Relaxed structures from a DFT study of Mo(NH2)I2 adsorbed on Mo/N-terminated β-Mo2N(001)

They can include metastable forms and reference structures, such as a clean host or a free molecule. Learned potentials proposed many of the starting structures, and made any amorphous part.

A slab (H2I2Mo73N37), relaxed in rev-vdW-DF2 with the first 72 atoms held:
114
Lattice="12.0037 0 0 -3.0009 9.0027 0 0 0 25" pbc="T T F"
Mo 1.511 1.5 6
Mo 7.512 1.5 6
Mo -1.49 4.501 6
Mo 4.511 4.501 6
Mo 1.51 7.502 6
Mo 7.512 7.502 6
N 0.01 0 6.094
N 6.012 0 6.094
N 3.011 3.001 6.094
N 9.013 3.001 6.094
N 0.01 6.002 6.094
N 6.012 6.002 6.094
Mo 4.511 1.5 6.189
Mo 10.513 1.5 6.189
Mo 1.511 4.501 6.189
Mo 7.512 4.501 6.189
Mo -1.49 7.502 6.189
Mo 4.511 7.502 6.189
Mo 3.011 0 7.997
Mo 9.013 0 7.997
Mo 0.01 3.001 7.997
Mo 6.012 3.001 7.997
Mo 3.011 6.002 7.997
Mo 9.013 6.002 7.997
N 1.511 1.5 8.091
N 7.512 1.5 8.091
N -1.49 4.501 8.091
N 4.511 4.501 8.091
N 1.51 7.502 8.091
N 7.512 7.502 8.091
Mo 0.01 0 8.185
Mo 6.012 0 8.185
Mo 3.011 3.001 8.185
Mo 9.013 3.001 8.185
Mo 0.01 6.002 8.185
Mo 6.012 6.002 8.185
Mo 4.511 1.5 9.993
Mo 10.513 1.5 9.993
Mo 1.511 4.501 9.993
Mo 7.512 4.501 9.993
Mo -1.49 7.502 9.993
Mo 4.511 7.502 9.993
N 3.011 0 10.088
N 9.013 0 10.088
N 0.01 3.001 10.088
N 6.012 3.001 10.088
N 3.011 6.002 10.088
N 9.013 6.002 10.088
Mo 1.511 1.5 10.182
Mo 7.512 1.5 10.182
Mo -1.49 4.501 10.182
Mo 4.511 4.501 10.182
Mo 1.51 7.502 10.182
Mo 7.512 7.502 10.182
Mo 0.01 0 11.99
Mo 6.012 0 11.99
Mo 3.011 3.001 11.99
Mo 9.013 3.001 11.99
Mo 0.01 6.002 11.99
Mo 6.012 6.002 11.99
N 4.511 1.5 12.084
N 10.513 1.5 12.084
N 1.511 4.501 12.084
N 7.512 4.501 12.084
N -1.49 7.502 12.084
N 4.511 7.502 12.084
Mo 3.011 0 12.178
Mo 9.013 0 12.178
Mo 0.01 3.001 12.178
Mo 6.012 3.001 12.178
Mo 3.011 6.002 12.178
Mo 9.013 6.002 12.178
Mo 1.489 1.536 14.002
N 3.009 3.006 14.029
N 0.014 -0.001 14.053
Mo 7.495 1.503 14.145
N 9.011 2.998 14.055
N 0.002 6.009 14.052
N 6.026 5.983 14.069
N 3.02 8.985 14.053
Mo 4.557 1.563 14.228
Mo 4.503 4.457 14.194
Mo 10.484 4.515 14.16
Mo -1.559 7.434 14.225
Mo 1.552 7.483 14.15
Mo 7.54 7.503 14.183
Mo 10.522 1.489 14.265
Mo 1.51 4.527 14.264
Mo 7.536 4.518 14.27
Mo 4.509 7.474 14.257
Mo -0.008 3.013 15.942
Mo 9.052 2.982 16.05
Mo 0.01 5.984 16.049
Mo 3.017 6.014 16.001
Mo 9.004 5.982 15.982
Mo 6.01 8.989 15.984
Mo 3.004 0.037 16.054
Mo 5.96 0.089 16.091
N 1.431 1.562 16.079
Mo 6.006 2.944 16.109
Mo 3.121 2.986 16.133
Mo 5.991 6.034 16.057
Mo 8.999 8.948 16.087
N 7.572 1.468 16.261
N 4.54 4.543 16.333
N 10.492 4.522 16.349
N 1.527 7.444 16.29
N 7.497 7.475 16.362
Mo 4.143 1.068 17.877
N 3.062 2.834 18.254
I -1.221 8.412 18.595
H 2.14 2.655 18.672
H 3.519 3.594 18.77
I 6.285 2.757 18.954

A slab (H2I2Mo73N37), relaxed in rev-vdW-DF2 with the first 72 atoms held:
114
Lattice="12.0037 0 0 -3.0009 9.0027 0 0 0 25" pbc="T T F"
Mo 1.511 1.5 6
Mo 7.512 1.5 6
Mo -1.49 4.501 6
Mo 4.511 4.501 6
Mo 1.51 7.502 6
Mo 7.512 7.502 6
N 0.01 0 6.094
N 6.012 0 6.094
N 3.011 3.001 6.094
N 9.013 3.001 6.094
N 0.01 6.002 6.094
N 6.012 6.002 6.094
Mo 4.511 1.5 6.188
Mo 10.513 1.5 6.188
Mo 1.511 4.501 6.188
Mo 7.512 4.501 6.188
Mo -1.49 7.502 6.188
Mo 4.511 7.502 6.188
Mo 3.011 0 7.997
Mo 9.013 0 7.997
Mo 0.01 3.001 7.997
Mo 6.012 3.001 7.997
Mo 3.011 6.002 7.997
Mo 9.013 6.002 7.997
N 1.511 1.5 8.091
N 7.512 1.5 8.091
N -1.49 4.501 8.091
N 4.511 4.501 8.091
N 1.51 7.502 8.091
N 7.512 7.502 8.091
Mo 0.01 0 8.185
Mo 6.012 0 8.185
Mo 3.011 3.001 8.185
Mo 9.013 3.001 8.185
Mo 0.01 6.002 8.185
Mo 6.012 6.002 8.185
Mo 4.511 1.5 9.993
Mo 10.513 1.5 9.993
Mo 1.511 4.501 9.993
Mo 7.512 4.501 9.993
Mo -1.49 7.502 9.993
Mo 4.511 7.502 9.993
N 3.011 0 10.088
N 9.013 0 10.088
N 0.01 3.001 10.088
N 6.012 3.001 10.088
N 3.011 6.002 10.088
N 9.013 6.002 10.088
Mo 1.511 1.5 10.182
Mo 7.512 1.5 10.182
Mo -1.49 4.501 10.182
Mo 4.511 4.501 10.182
Mo 1.51 7.502 10.182
Mo 7.512 7.502 10.182
Mo 0.01 0 11.99
Mo 6.012 0 11.99
Mo 3.011 3.001 11.99
Mo 9.013 3.001 11.99
Mo 0.01 6.002 11.99
Mo 6.012 6.002 11.99
N 4.511 1.5 12.084
N 10.513 1.5 12.084
N 1.511 4.501 12.084
N 7.512 4.501 12.084
N -1.49 7.502 12.084
N 4.511 7.502 12.084
Mo 3.011 0 12.178
Mo 9.013 0 12.178
Mo 0.01 3.001 12.178
Mo 6.012 3.001 12.178
Mo 3.011 6.002 12.178
Mo 9.013 6.002 12.178
N 3.009 3.006 14.034
N 9.02 2.983 14.011
Mo 4.438 4.575 13.963
N 6.019 5.995 14.04
Mo 7.526 1.498 14.141
N 0.005 5.994 14.067
N -2.978 8.991 14.072
N 3.014 8.997 14.075
Mo 4.465 1.438 14.244
Mo 1.536 1.492 14.171
Mo 10.487 4.474 14.174
Mo 7.542 7.432 14.179
Mo 1.5 7.518 14.179
Mo 10.518 1.504 14.273
Mo 1.522 4.505 14.264
Mo 7.579 4.516 14.253
Mo -1.497 7.476 14.269
Mo 4.51 7.484 14.273
Mo 5.934 3.101 15.901
Mo 3.07 0.044 16.038
Mo 0.009 3.005 15.975
Mo 3.025 6.025 15.972
Mo 9.065 5.994 15.997
Mo 6.092 8.898 15.964
Mo 2.976 2.91 16.074
Mo 9.033 3.021 16.131
N 4.44 4.546 16.086
Mo 0.047 5.974 16.056
Mo 6.068 6 16.107
Mo 2.999 8.977 16.114
Mo 8.996 8.997 16.058
N 7.7 1.269 16.297
N 1.442 1.476 16.311
N -1.455 4.502 16.344
N 7.598 7.435 16.368
N 1.495 7.475 16.35
Mo 6.653 2.247 17.838
N 8.695 2.828 18.24
I 3.938 1.541 18.458
H 9.23 2.069 18.675
H 8.818 3.671 18.81
I 6.223 5.037 18.865

A slab (H2I2Mo73N37), relaxed in rev-vdW-DF2 with the first 72 atoms held:
114
Lattice="12.0037 0 0 -3.0009 9.0027 0 0 0 25" pbc="T T F"
Mo 1.511 1.5 6
Mo 7.512 1.5 6
Mo -1.49 4.501 6
Mo 4.511 4.501 6
Mo 1.51 7.502 6
Mo 7.512 7.502 6
N 0.01 0 6.094
N 6.012 0 6.094
N 3.011 3.001 6.094
N 9.013 3.001 6.094
N 0.01 6.002 6.094
N 6.012 6.002 6.094
Mo 4.511 1.5 6.188
Mo 10.513 1.5 6.188
Mo 1.511 4.501 6.188
Mo 7.512 4.501 6.188
Mo -1.49 7.502 6.188
Mo 4.511 7.502 6.188
Mo 3.011 0 7.997
Mo 9.013 0 7.997
Mo 0.01 3.001 7.997
Mo 6.012 3.001 7.997
Mo 3.011 6.002 7.997
Mo 9.013 6.002 7.997
N 1.511 1.5 8.091
N 7.512 1.5 8.091
N -1.49 4.501 8.091
N 4.511 4.501 8.091
N 1.51 7.502 8.091
N 7.512 7.502 8.091
Mo 0.01 0 8.185
Mo 6.012 0 8.185
Mo 3.011 3.001 8.185
Mo 9.013 3.001 8.185
Mo 0.01 6.002 8.185
Mo 6.012 6.002 8.185
Mo 4.511 1.5 9.993
Mo 10.513 1.5 9.993
Mo 1.511 4.501 9.993
Mo 7.512 4.501 9.993
Mo -1.49 7.502 9.993
Mo 4.511 7.502 9.993
N 3.011 0 10.088
N 9.013 0 10.088
N 0.01 3.001 10.088
N 6.012 3.001 10.088
N 3.011 6.002 10.088
N 9.013 6.002 10.088
Mo 1.511 1.5 10.182
Mo 7.512 1.5 10.182
Mo -1.49 4.501 10.182
Mo 4.511 4.501 10.182
Mo 1.51 7.502 10.182
Mo 7.512 7.502 10.182
Mo 0.01 0 11.99
Mo 6.012 0 11.99
Mo 3.011 3.001 11.99
Mo 9.013 3.001 11.99
Mo 0.01 6.002 11.99
Mo 6.012 6.002 11.99
N 4.511 1.5 12.084
N 10.513 1.5 12.084
N 1.511 4.501 12.084
N 7.512 4.501 12.084
N -1.49 7.502 12.084
N 4.511 7.502 12.084
Mo 3.011 0 12.178
Mo 9.013 0 12.178
Mo 0.01 3.001 12.178
Mo 6.012 3.001 12.178
Mo 3.011 6.002 12.178
Mo 9.013 6.002 12.178
N 6.018 0.007 14.048
Mo 1.512 1.48 14.006
N 0.009 6.003 14.024
N 0.004 0.013 14.076
N 3.003 3.003 14.072
N 9.012 3.015 14.07
N 5.992 5.987 14.052
Mo 1.553 7.449 14.053
Mo 7.509 7.492 14.066
Mo 7.514 1.504 14.171
Mo -1.484 4.526 14.181
Mo 4.493 4.48 14.194
Mo 4.519 1.539 14.251
Mo 10.498 1.484 14.27
Mo 1.511 4.535 14.267
Mo 7.519 4.516 14.266
Mo -1.541 7.498 14.261
Mo 4.483 7.487 14.252
Mo 5.974 8.996 15.946
Mo 6.009 0.069 16.037
Mo 6.033 3.003 15.985
Mo 0.045 3.053 16.005
Mo 3.033 6.025 15.982
Mo 5.987 6.016 16.046
Mo 8.981 5.997 15.965
Mo 0.037 8.989 15.98
N 1.583 1.594 16.058
Mo 9.013 2.992 16.06
Mo 3.077 3.112 16.113
Mo -0.056 6.088 16.072
N 1.576 7.495 16.175
N 7.468 7.494 16.205
Mo 8.918 8.965 16.227
N 10.48 4.537 16.307
N 7.525 1.513 16.357
N 4.592 4.541 16.384
Mo 1.537 0.786 17.911
N 8.722 8.891 18.398
I 1.423 3.529 18.548
I -0.494 7.228 18.734
H 10.963 0.458 18.782
H 8.684 7.955 18.819

A slab (H2I2Mo73N37), relaxed in rev-vdW-DF2 with the first 72 atoms held:
114
Lattice="12.0037 0 0 -3.0009 9.0027 0 0 0 25" pbc="T T F"
Mo 1.511 1.5 6
Mo 7.512 1.5 6
Mo -1.49 4.501 6
Mo 4.511 4.501 6
Mo 1.51 7.502 6
Mo 7.512 7.502 6
N 0.01 0 6.094
N 6.012 0 6.094
N 3.011 3.001 6.094
N 9.013 3.001 6.094
N 0.01 6.002 6.094
N 6.012 6.002 6.094
Mo 4.511 1.5 6.189
Mo 10.513 1.5 6.189
Mo 1.511 4.501 6.189
Mo 7.512 4.501 6.189
Mo -1.49 7.502 6.189
Mo 4.511 7.502 6.189
Mo 3.011 0 7.997
Mo 9.013 0 7.997
Mo 0.01 3.001 7.997
Mo 6.012 3.001 7.997
Mo 3.011 6.002 7.997
Mo 9.013 6.002 7.997
N 1.511 1.5 8.091
N 7.512 1.5 8.091
N -1.49 4.501 8.091
N 4.511 4.501 8.091
N 1.51 7.502 8.091
N 7.512 7.502 8.091
Mo 0.01 0 8.185
Mo 6.012 0 8.185
Mo 3.011 3.001 8.185
Mo 9.013 3.001 8.185
Mo 0.01 6.002 8.185
Mo 6.012 6.002 8.185
Mo 4.511 1.5 9.993
Mo 10.513 1.5 9.993
Mo 1.511 4.501 9.993
Mo 7.512 4.501 9.993
Mo -1.49 7.502 9.993
Mo 4.511 7.502 9.993
N 3.011 0 10.088
N 9.013 0 10.088
N 0.01 3.001 10.088
N 6.012 3.001 10.088
N 3.011 6.002 10.088
N 9.013 6.002 10.088
Mo 1.511 1.5 10.182
Mo 7.512 1.5 10.182
Mo -1.49 4.501 10.182
Mo 4.511 4.501 10.182
Mo 1.51 7.502 10.182
Mo 7.512 7.502 10.182
Mo 0.01 0 11.99
Mo 6.012 0 11.99
Mo 3.011 3.001 11.99
Mo 9.013 3.001 11.99
Mo 0.01 6.002 11.99
Mo 6.012 6.002 11.99
N 4.511 1.5 12.084
N 10.513 1.5 12.084
N 1.511 4.501 12.084
N 7.512 4.501 12.084
N -1.49 7.502 12.084
N 4.511 7.502 12.084
Mo 3.011 0 12.178
Mo 9.013 0 12.178
Mo 0.01 3.001 12.178
Mo 6.012 3.001 12.178
Mo 3.011 6.002 12.178
Mo 9.013 6.002 12.178
N 5.999 0.016 14.05
N 9.017 2.998 14.022
N -2.97 8.982 14.047
Mo 7.518 1.534 14.128
N 3.013 2.998 14.054
Mo 4.518 4.519 14.122
Mo 10.49 4.481 14.147
N 0.005 6 14.059
N 6.032 5.981 14.058
Mo 7.511 7.477 14.119
Mo 1.532 1.483 14.165
Mo 4.456 1.454 14.243
Mo 10.545 1.479 14.239
Mo -1.433 7.548 14.248
Mo 1.497 7.515 14.168
Mo 4.493 7.529 14.235
Mo 1.497 4.491 14.254
Mo 7.53 4.487 14.314
Mo -0.006 0.046 16.041
Mo 3.018 0.001 15.985
Mo 0.059 2.999 15.972
Mo 2.989 6.004 15.973
Mo 3.02 8.94 16.049
Mo 6.009 8.979 15.951
Mo 2.971 3.014 16.053
Mo 5.952 2.986 16.078
Mo 9.022 3.004 16.14
Mo 0.051 6.001 16.056
Mo 5.941 6.077 16.073
Mo 9.031 6.051 16.083
N 7.518 1.4 16.225
N -1.374 4.469 16.244
N 4.433 4.535 16.224
N 7.515 7.561 16.231
N 1.532 1.477 16.358
N 1.496 7.51 16.362
Mo 7.583 4.407 17.539
N 9.002 3.001 18.295
H 8.673 2.145 18.753
H 9.852 3.327 18.767
I 5.552 2.87 18.872
I 9.119 6.439 18.881

A slab (H2I2Mo73N37), relaxed in rev-vdW-DF2 with the first 72 atoms held:
114
Lattice="12.0037 0 0 -3.0009 9.0027 0 0 0 25" pbc="T T F"
Mo 1.511 1.5 6
Mo 7.512 1.5 6
Mo -1.49 4.501 6
Mo 4.511 4.501 6
Mo 1.51 7.502 6
Mo 7.512 7.502 6
N 0.01 0 6.094
N 6.012 0 6.094
N 3.011 3.001 6.094
N 9.013 3.001 6.094
N 0.01 6.002 6.094
N 6.012 6.002 6.094
Mo 4.511 1.5 6.189
Mo 10.513 1.5 6.189
Mo 1.511 4.501 6.189
Mo 7.512 4.501 6.189
Mo -1.49 7.502 6.189
Mo 4.511 7.502 6.189
Mo 3.011 0 7.997
Mo 9.013 0 7.997
Mo 0.01 3.001 7.997
Mo 6.012 3.001 7.997
Mo 3.011 6.002 7.997
Mo 9.013 6.002 7.997
N 1.511 1.5 8.091
N 7.512 1.5 8.091
N -1.49 4.501 8.091
N 4.511 4.501 8.091
N 1.51 7.502 8.091
N 7.512 7.502 8.091
Mo 0.01 0 8.185
Mo 6.012 0 8.185
Mo 3.011 3.001 8.185
Mo 9.013 3.001 8.185
Mo 0.01 6.002 8.185
Mo 6.012 6.002 8.185
Mo 4.511 1.5 9.993
Mo 10.513 1.5 9.993
Mo 1.511 4.501 9.993
Mo 7.512 4.501 9.993
Mo -1.49 7.502 9.993
Mo 4.511 7.502 9.993
N 3.011 0 10.088
N 9.013 0 10.088
N 0.01 3.001 10.088
N 6.012 3.001 10.088
N 3.011 6.002 10.088
N 9.013 6.002 10.088
Mo 1.511 1.5 10.182
Mo 7.512 1.5 10.182
Mo -1.49 4.501 10.182
Mo 4.511 4.501 10.182
Mo 1.51 7.502 10.182
Mo 7.512 7.502 10.182
Mo 0.01 0 11.99
Mo 6.012 0 11.99
Mo 3.011 3.001 11.99
Mo 9.013 3.001 11.99
Mo 0.01 6.002 11.99
Mo 6.012 6.002 11.99
N 4.511 1.5 12.084
N 10.513 1.5 12.084
N 1.511 4.501 12.084
N 7.512 4.501 12.084
N -1.49 7.502 12.084
N 4.511 7.502 12.084
Mo 3.011 0 12.178
Mo 9.013 0 12.178
Mo 0.01 3.001 12.178
Mo 6.012 3.001 12.178
Mo 3.011 6.002 12.178
Mo 9.013 6.002 12.178
N 6.008 0.008 14.042
N 3.016 3 14.042
N -0.003 6.023 14.049
N 6.028 5.992 14.048
N 0.015 0.002 14.055
Mo 1.526 1.526 14.135
Mo 7.514 1.467 14.089
N 9.019 3 14.052
Mo 4.479 4.496 14.113
Mo 1.503 4.544 14.243
Mo 7.538 4.516 14.25
Mo 10.491 4.508 14.162
Mo -1.546 7.455 14.241
Mo 1.536 7.52 14.152
Mo 4.525 7.467 14.247
Mo 7.525 7.496 14.168
Mo 4.522 1.511 14.331
Mo 10.516 1.498 14.257
Mo 9.033 0.012 15.977
Mo -0.014 2.982 15.975
Mo 6.06 3.031 16.023
Mo 9.062 3.017 16.048
Mo -0.002 5.944 16.035
Mo 3.008 6.007 15.984
Mo 6.026 6.034 16.038
Mo 9.013 6.004 15.984
Mo 8.957 8.982 16.047
Mo 6.041 0.006 16.13
Mo 3.033 3.053 16.13
Mo -0.04 8.969 16.061
N 1.413 1.508 16.23
N 7.591 1.509 16.183
N 4.544 4.569 16.219
N 1.492 7.417 16.257
N -1.502 4.512 16.361
N 7.514 7.484 16.36
Mo 4.499 1.492 17.54
N 3.057 0.062 18.191
H 2.218 0.405 18.67
H 0.389 8.22 18.665
I 2.921 3.482 18.917
I 3.492 8.93 18.913
